Relaxed crystal structures

Lu2Sc2Co (Pbcm), relaxed in PBEsol:
{"group": "Pbcm", "cell": {"a": 5.904, "b": 6.484, "c": 11.46}, "sites": [["Lu", "4d", 0.6159, 0.9678, 0.25], ["Lu", "4c", 0.5898, 0.25, 0], ["Sc", "8e", 0.0749, 0.111, 0.115], ["Co", "4d", 0.1941, 0.8252, 0.25]]}

LuY2Co (Pnma), relaxed in PBEsol:
{"group": "Pnma", "cell": {"a": 6.805, "b": 9.228, "c": 6.099}, "sites": [["Lu", "4c", 0.0443, 0.25, 0.8562], ["Y", "8d", 0.1769, 0.0671, 0.322], ["Co", "4c", 0.8881, 0.25, 0.4619]]}

LuZr2Co (Cmcm), relaxed in PBEsol:
{"group": "Cmcm", "cell": {"a": 3.345, "b": 10.797, "c": 8.906}, "sites": [["Lu", "4c", 0, 0.4225, 0.25], ["Zr", "8f", 0, 0.1392, 0.0619], ["Co", "4c", 0, 0.7174, 0.25]]}

LuSc2Co (Cmcm), relaxed in PBEsol:
{"group": "Cmcm", "cell": {"a": 3.422, "b": 11.171, "c": 8.543}, "sites": [["Lu", "4c", 0, 0.426, 0.25], ["Sc", "8f", 0, 0.1422, 0.0694], ["Co", "4c", 0, 0.7455, 0.25]]}

LuSc2Co (C2/m), relaxed in PBEsol:
{"group": "C2/m", "cell": {"a": 11.214, "b": 3.392, "c": 8.632, "beta": 94.26}, "sites": [["Lu", "4i", 0.0738, 0, 0.2587], ["Sc", "4i", 0.3537, 0, 0.4168], ["Sc", "4i", 0.3605, 0, 0.0556], ["Co", "4i", 0.2464, 0, 0.7715]]}
